Relaxed crystal structures

NaBa4CuO4(CO3)2 (I-42m), relaxed in r2SCAN:
{"group": "I-42m", "cell": {"a": 5.825, "c": 15.424}, "sites": [["Na", "2a", 0, 0, 0], ["Ba", "8h", 0, 0.5, 0.1173], ["Cu", "2b", 0, 0, 0.5], ["C", "4e", 0, 0, 0.2322], ["O", "4e", 0, 0, 0.1479], ["O", "8i", 0.1367, 0.1367, 0.2722], ["O", "8i", 0.2229, 0.2229, 0.5024]]}

BaSc(BO3)(CO3) (R3c), relaxed in PBE:
{"group": "R3c", "cell": {"a": 5.142, "c": 34.909}, "sites": [["Ba", "6a", 0, 0, 0.25], ["Sc", "6a", 0, 0, 0.0061], ["C", "6a", 0, 0, 0.1332], ["B", "6a", 0, 0, 0.8707], ["O", "18b", 0.1981, -0.0855, 0.1324], ["O", "18b", -0.2196, 0.0794, 0.8718]]}

BaSc(BO3)(CO3) (R3c), relaxed in r2SCAN:
{"group": "R3c", "cell": {"a": 5.123, "c": 34.089}, "sites": [["Ba", "6a", 0, 0, 0.25], ["Sc", "6a", 0, 0, 0.0056], ["C", "6a", 0, 0, 0.1325], ["B", "6a", 0, 0, 0.871], ["O", "18b", 0.1892, -0.0955, 0.1316], ["O", "18b", -0.2137, 0.0859, 0.872]]}

BaAl(BO3)(CO3) (R3c), relaxed in PBE:
{"group": "R3c", "cell": {"a": 4.916, "c": 34.283}, "sites": [["Ba", "6a", 0, 0, 0.25], ["Al", "6a", 0, 0, 0.0074], ["C", "6a", 0, 0, 0.1379], ["B", "6a", 0, 0, 0.8675], ["O", "18b", 0.2095, -0.0872, 0.1365], ["O", "18b", -0.2251, 0.0877, 0.8696]]}

BaCr(BO3)(CO3) (R3c), relaxed in PBE:
{"group": "R3c", "cell": {"a": 4.976, "c": 34.849}, "sites": [["Ba", "6a", 0, 0, 0.25], ["Cr", "6a", 0, 0, 0.0059], ["C", "6a", 0, 0, 0.138], ["B", "6a", 0, 0, 0.8683], ["O", "18b", 0.222, -0.0648, 0.1367], ["O", "18b", -0.2301, 0.0776, 0.8707]]}

BaNi(CO3)2 (P-31c), relaxed in r2SCAN:
{"group": "P-31c", "cell": {"a": 4.966, "c": 11.485}, "sites": [["Ba", "2d", "2/3", "1/3", 0.25], ["Ni", "2b", 0, 0, 0], ["C", "4f", "1/3", "2/3", 0.101], ["O", "12i", 0.1193, 0.7405, 0.1052]]}

BaY(BO3)(CO3) (P21/m), relaxed in PBE:
{"group": "P2_1/m", "cell": {"a": 8.179, "b": 5.299, "c": 6.476, "beta": 106.5}, "sites": [["Ba", "2e", 0.1646, 0.75, 0.2932], ["Y", "2e", 0.6164, 0.75, 0.1888], ["C", "2e", 0.895, 0.25, 0.2426], ["B", "2e", 0.6102, 0.75, 0.7389], ["O", "2e", 0.0055, 0.25, 0.1378], ["O", "4f", 0.8405, 0.4612, 0.3027], ["O", "2e", 0.6372, 0.75, 0.5421], ["O", "4f", 0.6, 0.5292, 0.8542]]}

BaSc(BO3)(CO3) (P21/m), relaxed in r2SCAN:
{"group": "P2_1/m", "cell": {"a": 7.831, "b": 5.121, "c": 6.262, "beta": 107.83}, "sites": [["Ba", "2e", 0.1706, 0.75, 0.3013], ["Sc", "2e", 0.6091, 0.75, 0.1819], ["C", "2e", 0.8877, 0.25, 0.2377], ["B", "2e", 0.5998, 0.75, 0.733], ["O", "2e", 0.0096, 0.25, 0.1435], ["O", "4f", 0.8289, 0.4677, 0.2939], ["O", "2e", 0.623, 0.75, 0.5288], ["O", "4f", 0.5932, 0.5268, 0.8571]]}

BaLu(BO3)(CO3) (P21/m), relaxed in PBE:
{"group": "P2_1/m", "cell": {"a": 8.128, "b": 5.258, "c": 6.428, "beta": 106.91}, "sites": [["Ba", "2e", 0.1664, 0.75, 0.2945], ["Lu", "2e", 0.6142, 0.75, 0.1874], ["C", "2e", 0.8913, 0.25, 0.2422], ["B", "2e", 0.6073, 0.75, 0.7373], ["O", "2e", 0.0043, 0.25, 0.1401], ["O", "4f", 0.836, 0.463, 0.3015], ["O", "2e", 0.6337, 0.75, 0.5389], ["O", "4f", 0.5982, 0.5284, 0.855]]}

BaY(BO3)(CO3) (P21/m), relaxed in r2SCAN:
{"group": "P2_1/m", "cell": {"a": 8.022, "b": 5.27, "c": 6.435, "beta": 106.58}, "sites": [["Ba", "2e", 0.1664, 0.75, 0.2978], ["Y", "2e", 0.6185, 0.75, 0.1865], ["C", "2e", 0.9002, 0.25, 0.24], ["B", "2e", 0.6107, 0.75, 0.7384], ["O", "2e", 0.012, 0.25, 0.1357], ["O", "4f", 0.8446, 0.4609, 0.2999], ["O", "2e", 0.636, 0.75, 0.5404], ["O", "4f", 0.6009, 0.5296, 0.854]]}

BaLa(BO3)(CO3) (P21/m), relaxed in r2SCAN:
{"group": "P2_1/m", "cell": {"a": 8.291, "b": 5.379, "c": 6.643, "beta": 104.28}, "sites": [["Ba", "2e", 0.1553, 0.75, 0.2896], ["La", "2e", 0.6252, 0.75, 0.1947], ["C", "2e", 0.9132, 0.25, 0.2421], ["B", "2e", 0.6232, 0.75, 0.7445], ["O", "2e", 0.0146, 0.25, 0.1271], ["O", "4f", 0.8621, 0.4563, 0.306], ["O", "2e", 0.6543, 0.75, 0.5544], ["O", "4f", 0.6086, 0.5308, 0.8503]]}
